Relaxed structures from a DFT study of the reaction Sn (second layer) + Ge (top layer) → Sn (top layer) + Ge (second layer) (direct exchange between the top two layers; the two bonded atoms swap places directly, with no adatom or vacancy to help) on H-covered Ge(001)-2×1

They can include metastable forms and reference structures, such as a clean host or a free molecule. Learned potentials proposed many of the starting structures, and made any amorphous part.

A slab (Ge111H48Sn), relaxed in r2SCAN+rVV10 with the first 64 atoms held:
160
Lattice="16.001 0 0 0 16.001 0 0 0 22.5" pbc="T T F"
H 2 0.829 6
H 6 0.829 6
H 10.001 0.829 6
H 14.001 0.829 6
H 2 3.171 6
H 6 3.171 6
H 10.001 3.171 6
H 14.001 3.171 6
H 2 4.829 6
H 6 4.829 6
H 10.001 4.829 6
H 14.001 4.829 6
H 2 7.171 6
H 6 7.171 6
H 10.001 7.171 6
H 14.001 7.171 6
H 2 8.83 6
H 6 8.83 6
H 10.001 8.83 6
H 14.001 8.83 6
H 2 11.172 6
H 6 11.172 6
H 10.001 11.172 6
H 14.001 11.172 6
H 2 12.83 6
H 6 12.83 6
H 10.001 12.83 6
H 14.001 12.83 6
H 2 15.172 6
H 6 15.172 6
H 10.001 15.172 6
H 14.001 15.172 6
Ge 2 2 7
Ge 6 2 7
Ge 10.001 2 7
Ge 14.001 2 7
Ge 2 6 7
Ge 6 6 7
Ge 10.001 6 7
Ge 14.001 6 7
Ge 2 10.001 7
Ge 6 10.001 7
Ge 10.001 10.001 7
Ge 14.001 10.001 7
Ge 2 14.001 7
Ge 6 14.001 7
Ge 10.001 14.001 7
Ge 14.001 14.001 7
Ge 0 2 8.414
Ge 4 2 8.414
Ge 8.001 2 8.414
Ge 12.001 2 8.414
Ge 0 6 8.414
Ge 4 6 8.414
Ge 8.001 6 8.414
Ge 12.001 6 8.414
Ge 0 10.001 8.414
Ge 4 10.001 8.414
Ge 8.001 10.001 8.414
Ge 12.001 10.001 8.414
Ge 0 14.001 8.414
Ge 4 14.001 8.414
Ge 8.001 14.001 8.414
Ge 12.001 14.001 8.414
Ge 4.038 0.001 9.825
Ge 7.973 0.001 9.825
Ge 12.035 0 9.82
Ge 15.977 0 9.82
Ge 4.022 3.996 9.819
Ge 7.969 4.003 9.829
Ge 12.028 3.998 9.823
Ge 15.962 4 9.821
Ge 4.023 8.005 9.819
Ge 7.969 7.998 9.829
Ge 12.028 8.002 9.823
Ge 15.962 8.001 9.821
Ge 4.038 11.999 9.825
Ge 7.972 12 9.824
Ge 12.035 12 9.82
Ge 15.976 12.001 9.819
Ge 2.005 0 11.149
Ge 10.007 0.004 11.149
Ge 1.991 3.998 11.147
Ge 1.991 8.002 11.147
Ge 2.005 12.001 11.149
Ge 10.006 11.997 11.149
Ge 10.004 4.006 11.159
Ge 10.004 7.995 11.159
Ge 6.007 0.005 11.328
Ge 5.987 3.991 11.314
Ge 13.995 4.002 11.323
Ge 5.987 8.01 11.314
Ge 13.996 7.998 11.323
Ge 6.006 11.996 11.328
Ge 14.008 12.004 11.311
Ge 14.008 15.998 11.311
Ge 2.004 2 12.513
Ge 10.014 2.002 12.52
Ge 1.95 6 12.505
Ge 10.021 6 12.529
Ge 2.004 10.001 12.513
Ge 10.014 9.999 12.52
Ge 2.007 14.001 12.513
Ge 10.009 14.001 12.506
Ge 5.885 6 12.744
Ge 6.011 2.005 12.8
Ge 14.011 1.993 12.771
Ge 13.984 6 12.792
Ge 6.011 9.996 12.8
Ge 14.011 10.008 12.771
Ge 6.005 14.001 12.784
Ge 14.01 14.001 12.774
Ge 0.119 1.996 14.068
Ge 3.883 2.002 14.077
Ge 8.141 1.971 14.089
Ge 11.907 1.989 14.067
Ge 0.09 6 14.079
Ge 3.814 6 14.059
Ge 11.882 6 14.099
Ge 0.119 10.005 14.068
Ge 3.883 9.999 14.077
Ge 8.141 10.031 14.088
Ge 11.907 10.012 14.067
Ge 0.122 14.001 14.069
Ge 3.888 14.001 14.075
Ge 8.128 14.001 14.063
Ge 11.895 14.001 14.062
Sn 8.038 6.001 14.237
Ge 0.754 -0.001 15.332
Ge 3.248 0 15.336
Ge 0.735 3.997 15.333
Ge 3.227 3.999 15.333
Ge 0.734 8.004 15.333
Ge 3.227 8.001 15.333
Ge 0.754 12.002 15.332
Ge 3.248 12.001 15.335
Ge 8.77 12.027 15.331
Ge 11.264 12.008 15.33
Ge 8.77 15.976 15.332
Ge 11.265 15.993 15.33
Ge 11.306 3.972 15.362
Ge 11.306 8.029 15.362
Ge 8.822 3.856 15.482
Ge 8.823 8.146 15.482
H 3.784 0 16.777
H 0.194 3.989 16.773
H 3.772 4.021 16.771
H 11.905 3.965 16.779
H 0.195 8.01 16.773
H 3.772 7.981 16.771
H 11.904 8.036 16.779
H 0.214 12.002 16.772
H 3.784 12.002 16.777
H 8.23 12.021 16.772
H 11.806 12.013 16.77
H 0.214 15.999 16.772
H 8.231 15.981 16.772
H 11.806 15.99 16.77
H 8.344 3.728 16.937
H 8.344 8.274 16.936

A slab (Ge111H48Sn), relaxed in r2SCAN+rVV10 with the first 64 atoms held:
160
Lattice="16.001 0 0 0 16.001 0 0 0 22.5" pbc="T T F"
H 2 0.829 6
H 6 0.829 6
H 10.001 0.829 6
H 14.001 0.829 6
H 2 3.171 6
H 6 3.171 6
H 10.001 3.171 6
H 14.001 3.171 6
H 2 4.829 6
H 6 4.829 6
H 10.001 4.829 6
H 14.001 4.829 6
H 2 7.171 6
H 6 7.171 6
H 10.001 7.171 6
H 14.001 7.171 6
H 2 8.83 6
H 6 8.83 6
H 10.001 8.83 6
H 14.001 8.83 6
H 2 11.172 6
H 6 11.172 6
H 10.001 11.172 6
H 14.001 11.172 6
H 2 12.83 6
H 6 12.83 6
H 10.001 12.83 6
H 14.001 12.83 6
H 2 15.172 6
H 6 15.172 6
H 10.001 15.172 6
H 14.001 15.172 6
Ge 2 2 7
Ge 6 2 7
Ge 10.001 2 7
Ge 14.001 2 7
Ge 2 6 7
Ge 6 6 7
Ge 10.001 6 7
Ge 14.001 6 7
Ge 2 10.001 7
Ge 6 10.001 7
Ge 10.001 10.001 7
Ge 14.001 10.001 7
Ge 2 14.001 7
Ge 6 14.001 7
Ge 10.001 14.001 7
Ge 14.001 14.001 7
Ge 0 2 8.414
Ge 4 2 8.414
Ge 8.001 2 8.414
Ge 12.001 2 8.414
Ge 0 6 8.414
Ge 4 6 8.414
Ge 8.001 6 8.414
Ge 12.001 6 8.414
Ge 0 10.001 8.414
Ge 4 10.001 8.414
Ge 8.001 10.001 8.414
Ge 12.001 10.001 8.414
Ge 0 14.001 8.414
Ge 4 14.001 8.414
Ge 8.001 14.001 8.414
Ge 12.001 14.001 8.414
Ge 4.031 0 9.821
Ge 7.969 0 9.821
Ge 12.036 0 9.819
Ge 15.971 0 9.821
Ge 4.029 3.998 9.819
Ge 7.973 4.001 9.825
Ge 12.03 4.001 9.823
Ge 15.971 3.999 9.82
Ge 4.033 8 9.825
Ge 7.969 8.001 9.825
Ge 12.026 8 9.829
Ge 15.967 8.001 9.822
Ge 4.029 12.003 9.819
Ge 7.973 12 9.825
Ge 12.03 12 9.823
Ge 15.971 12.002 9.82
Ge 2.001 0 11.148
Ge 10.005 0 11.141
Ge 2 3.999 11.148
Ge 1.999 8 11.148
Ge 2 12.002 11.148
Ge 10.004 4.01 11.159
Ge 9.993 8.001 11.163
Ge 10.003 11.992 11.16
Ge 5.999 0 11.317
Ge 14.003 0 11.318
Ge 5.997 3.994 11.312
Ge 14.003 3.997 11.314
Ge 6.003 8.001 11.327
Ge 13.999 8.001 11.322
Ge 5.997 12.007 11.312
Ge 14.003 12.004 11.314
Ge 2.001 2 12.511
Ge 10.005 1.997 12.506
Ge 1.998 6 12.51
Ge 9.994 6.007 12.539
Ge 1.998 10.001 12.51
Ge 9.994 9.994 12.538
Ge 2.001 14.001 12.511
Ge 10.005 14.004 12.506
Ge 6 1.998 12.779
Ge 14.004 1.999 12.778
Ge 5.989 5.986 12.775
Ge 14.003 5.993 12.777
Ge 5.99 10.015 12.775
Ge 14.003 10.008 12.776
Ge 6 14.004 12.779
Ge 14.004 14.002 12.779
Ge 0.119 2 14.069
Ge 3.883 2 14.071
Ge 8.122 1.979 14.061
Ge 11.886 1.998 14.066
Ge 8.09 5.935 14.078
Ge 0.117 5.999 14.069
Ge 3.878 5.998 14.07
Ge 11.897 5.998 14.079
Ge 0.117 10.003 14.069
Ge 3.878 10.003 14.07
Ge 11.896 10.003 14.079
Ge 8.09 10.068 14.077
Ge 0.119 14.002 14.07
Ge 3.883 14.001 14.071
Ge 8.122 14.024 14.061
Ge 11.886 14.004 14.067
Ge 0.752 0 15.331
Ge 3.248 0 15.332
Ge 8.759 0.001 15.331
Ge 11.253 0.001 15.331
Ge 0.751 3.999 15.331
Ge 3.246 3.999 15.332
Ge 8.754 3.955 15.329
Ge 11.25 3.993 15.331
Ge 0.75 8.001 15.328
Ge 3.247 8 15.328
Ge 0.751 12.002 15.332
Ge 3.246 12.002 15.332
Ge 8.755 12.047 15.329
Ge 11.251 12.008 15.332
Ge 11.393 8.001 15.39
Sn 8.729 8.001 15.542
H 0.216 -0.001 16.773
H 3.783 0.001 16.775
H 8.217 0.001 16.77
H 11.79 0.001 16.773
H 0.214 3.998 16.773
H 3.783 4.002 16.774
H 8.216 3.962 16.771
H 11.78 3.985 16.776
H 0.216 8 16.771
H 3.782 8.001 16.771
H 12.076 8.002 16.768
H 0.214 12.001 16.773
H 3.782 12.001 16.774
H 8.217 12.039 16.77
H 11.782 12.017 16.776
H 8.122 8 17.152

A slab (Ge111H48Sn), relaxed in r2SCAN+rVV10 with the first 64 atoms held:
160
Lattice="16.001 0 0 0 16.001 0 0 0 22.5" pbc="T T F"
H 2 0.829 6
H 6 0.829 6
H 10.001 0.829 6
H 14.001 0.829 6
H 2 3.171 6
H 6 3.171 6
H 10.001 3.171 6
H 14.001 3.171 6
H 2 4.829 6
H 6 4.829 6
H 10.001 4.829 6
H 14.001 4.829 6
H 2 7.171 6
H 6 7.171 6
H 10.001 7.171 6
H 14.001 7.171 6
H 2 8.83 6
H 6 8.83 6
H 10.001 8.83 6
H 14.001 8.83 6
H 2 11.172 6
H 6 11.172 6
H 10.001 11.172 6
H 14.001 11.172 6
H 2 12.83 6
H 6 12.83 6
H 10.001 12.83 6
H 14.001 12.83 6
H 2 15.172 6
H 6 15.172 6
H 10.001 15.172 6
H 14.001 15.172 6
Ge 2 2 7
Ge 6 2 7
Ge 10.001 2 7
Ge 14.001 2 7
Ge 2 6 7
Ge 6 6 7
Ge 10.001 6 7
Ge 14.001 6 7
Ge 2 10.001 7
Ge 6 10.001 7
Ge 10.001 10.001 7
Ge 14.001 10.001 7
Ge 2 14.001 7
Ge 6 14.001 7
Ge 10.001 14.001 7
Ge 14.001 14.001 7
Ge 0 2 8.414
Ge 4 2 8.414
Ge 8.001 2 8.414
Ge 12.001 2 8.414
Ge 0 6 8.414
Ge 4 6 8.414
Ge 8.001 6 8.414
Ge 12.001 6 8.414
Ge 0 10.001 8.414
Ge 4 10.001 8.414
Ge 8.001 10.001 8.414
Ge 12.001 10.001 8.414
Ge 0 14.001 8.414
Ge 4 14.001 8.414
Ge 8.001 14.001 8.414
Ge 12.001 14.001 8.414
Ge 7.973 0.001 9.825
Ge 12.03 0.001 9.823
Ge 15.971 -0.001 9.82
Ge 4.033 4 9.825
Ge 7.969 4 9.825
Ge 12.026 4 9.829
Ge 15.967 4 9.822
Ge 4.029 8.002 9.819
Ge 7.973 8 9.825
Ge 12.03 8 9.823
Ge 15.971 8.002 9.82
Ge 4.031 12.001 9.821
Ge 7.969 12.001 9.821
Ge 12.036 12.001 9.819
Ge 15.971 12.001 9.821
Ge 4.029 15.999 9.819
Ge 2 -0.001 11.148
Ge 1.999 4 11.148
Ge 2 8.001 11.148
Ge 2.001 12.001 11.148
Ge 10.005 12.001 11.141
Ge 10.003 0.009 11.16
Ge 9.993 4 11.163
Ge 10.004 7.991 11.16
Ge 6.003 4 11.327
Ge 13.999 4 11.322
Ge 5.997 8.007 11.312
Ge 14.003 8.004 11.314
Ge 5.999 12.001 11.317
Ge 14.003 12.001 11.318
Ge 5.997 15.995 11.312
Ge 14.003 15.998 11.314
Ge 1.998 2 12.51
Ge 9.994 2.007 12.539
Ge 1.997 6.001 12.51
Ge 9.994 5.993 12.539
Ge 2.001 10.001 12.511
Ge 10.005 10.004 12.506
Ge 2.001 14.001 12.511
Ge 10.005 13.998 12.506
Ge 5.99 1.986 12.775
Ge 14.003 1.993 12.776
Ge 5.989 6.014 12.775
Ge 14.003 6.008 12.777
Ge 6 10.003 12.779
Ge 14.003 10.002 12.779
Ge 6 13.998 12.779
Ge 14.004 14 12.779
Ge 8.09 1.933 14.078
Ge 0.117 1.998 14.069
Ge 3.878 1.997 14.07
Ge 11.897 1.998 14.079
Ge 0.117 6.003 14.07
Ge 3.878 6.003 14.07
Ge 11.897 6.002 14.08
Ge 8.09 6.067 14.078
Ge 0.119 10.002 14.07
Ge 3.883 10.001 14.071
Ge 8.122 10.023 14.061
Ge 11.886 10.003 14.066
Ge 0.119 14 14.07
Ge 3.883 14 14.071
Ge 8.122 13.979 14.061
Ge 11.886 13.998 14.067
Ge 0.751 -0.001 15.332
Ge 3.246 -0.001 15.332
Ge 0.75 4 15.328
Ge 3.247 4 15.328
Ge 0.751 8.002 15.332
Ge 3.246 8.002 15.332
Ge 8.754 8.046 15.329
Ge 11.25 8.008 15.332
Ge 0.752 12.001 15.332
Ge 3.247 12.001 15.332
Ge 8.759 12.001 15.33
Ge 11.253 12 15.331
Ge 8.755 15.955 15.329
Ge 11.251 15.993 15.332
Ge 11.393 4 15.39
Sn 8.729 4.001 15.543
H 3.782 0.001 16.774
H 0.216 3.999 16.771
H 3.782 4.001 16.771
H 12.077 4 16.768
H 0.214 8.002 16.773
H 3.782 8.001 16.774
H 8.216 8.038 16.77
H 11.78 8.018 16.776
H 0.216 12 16.773
H 3.783 12.002 16.775
H 8.217 11.999 16.77
H 11.791 12.001 16.773
H 0.214 15.999 16.773
H 8.217 15.961 16.77
H 11.782 15.985 16.776
H 8.121 4 17.153

A slab (Ge111H48Sn), relaxed in r2SCAN+rVV10 with the first 64 atoms held:
160
Lattice="16.001 0 0 0 16.001 0 0 0 25" pbc="T T F"
H 2 0.829 6
H 6 0.829 6
H 10.001 0.829 6
H 14.001 0.829 6
H 2 3.171 6
H 6 3.171 6
H 10.001 3.171 6
H 14.001 3.171 6
H 2 4.829 6
H 6 4.829 6
H 10.001 4.829 6
H 14.001 4.829 6
H 2 7.171 6
H 6 7.171 6
H 10.001 7.171 6
H 14.001 7.171 6
H 2 8.83 6
H 6 8.83 6
H 10.001 8.83 6
H 14.001 8.83 6
H 2 11.172 6
H 6 11.172 6
H 10.001 11.172 6
H 14.001 11.172 6
H 2 12.83 6
H 6 12.83 6
H 10.001 12.83 6
H 14.001 12.83 6
H 2 15.172 6
H 6 15.172 6
H 10.001 15.172 6
H 14.001 15.172 6
Ge 2 2 7
Ge 6 2 7
Ge 10.001 2 7
Ge 14.001 2 7
Ge 2 6 7
Ge 6 6 7
Ge 10.001 6 7
Ge 14.001 6 7
Ge 2 10.001 7
Ge 6 10.001 7
Ge 10.001 10.001 7
Ge 14.001 10.001 7
Ge 2 14.001 7
Ge 6 14.001 7
Ge 10.001 14.001 7
Ge 14.001 14.001 7
Ge 0 2 8.414
Ge 4 2 8.414
Ge 8.001 2 8.414
Ge 12.001 2 8.414
Ge 0 6 8.414
Ge 4 6 8.414
Ge 8.001 6 8.414
Ge 12.001 6 8.414
Ge 0 10.001 8.414
Ge 4 10.001 8.414
Ge 8.001 10.001 8.414
Ge 12.001 10.001 8.414
Ge 0 14.001 8.414
Ge 4 14.001 8.414
Ge 8.001 14.001 8.414
Ge 12.001 14.001 8.414
Ge 4.038 0.001 9.825
Ge 7.973 0.001 9.824
Ge 12.036 0 9.819
Ge 15.976 -0.001 9.819
Ge 4.023 3.997 9.819
Ge 7.97 4.003 9.829
Ge 12.028 3.999 9.822
Ge 15.963 3.999 9.82
Ge 4.022 8.004 9.819
Ge 7.97 7.998 9.829
Ge 12.028 8.001 9.823
Ge 15.963 8.002 9.821
Ge 4.038 11.999 9.824
Ge 7.973 12 9.824
Ge 12.035 12.001 9.819
Ge 15.977 12.002 9.819
Ge 2.005 0 11.149
Ge 10.007 0.004 11.148
Ge 1.991 3.999 11.146
Ge 1.99 8.002 11.146
Ge 2.005 12.001 11.149
Ge 10.007 11.997 11.148
Ge 10.004 4.006 11.159
Ge 10.003 7.994 11.159
Ge 6.007 0.005 11.328
Ge 5.987 3.991 11.314
Ge 13.996 4.002 11.322
Ge 5.987 8.01 11.315
Ge 13.996 7.999 11.322
Ge 6.007 11.996 11.328
Ge 14.008 12.005 11.31
Ge 14.008 15.998 11.31
Ge 2.004 2 12.512
Ge 10.013 2.002 12.517
Ge 1.948 6.001 12.504
Ge 10.016 6.001 12.532
Ge 2.004 10.001 12.511
Ge 10.014 9.998 12.517
Ge 2.007 14.001 12.512
Ge 10.009 14.001 12.505
Ge 5.884 6 12.747
Ge 6.01 2.005 12.8
Ge 14.011 1.993 12.769
Ge 13.983 6.001 12.791
Ge 6.01 9.996 12.8
Ge 14.011 10.009 12.769
Ge 6.006 14.001 12.784
Ge 14.009 14.001 12.774
Ge 0.118 1.996 14.066
Ge 3.882 2.002 14.077
Ge 8.143 1.97 14.087
Ge 11.906 1.989 14.065
Ge 0.089 6 14.077
Ge 3.811 6.001 14.057
Ge 11.882 6 14.096
Ge 0.118 10.006 14.066
Ge 3.882 9.999 14.076
Ge 8.143 10.031 14.086
Ge 11.906 10.012 14.065
Ge 0.122 14.001 14.068
Ge 3.887 14 14.074
Ge 8.129 14.001 14.063
Ge 11.894 14.001 14.061
Sn 8.036 6.001 14.246
Ge 0.753 -0.001 15.331
Ge 3.248 0 15.335
Ge 0.731 3.997 15.332
Ge 3.225 4 15.331
Ge 0.732 8.004 15.331
Ge 3.225 8.001 15.331
Ge 0.753 12.002 15.331
Ge 3.248 12.001 15.334
Ge 8.77 12.027 15.33
Ge 11.264 12.008 15.328
Ge 8.77 15.976 15.331
Ge 11.264 15.994 15.329
Ge 11.31 3.972 15.359
Ge 11.31 8.029 15.36
Ge 8.826 3.852 15.483
Ge 8.825 8.15 15.483
H 0.214 -0.001 16.772
H 3.782 0 16.778
H 0.192 3.99 16.772
H 3.768 4.024 16.771
H 11.907 3.964 16.777
H 0.193 8.011 16.772
H 3.768 7.979 16.77
H 11.906 8.037 16.779
H 0.214 12.001 16.773
H 3.782 12.001 16.777
H 8.233 12.02 16.771
H 11.804 12.012 16.769
H 8.232 15.981 16.772
H 11.805 15.991 16.769
H 8.357 3.714 16.941
H 8.357 8.287 16.94
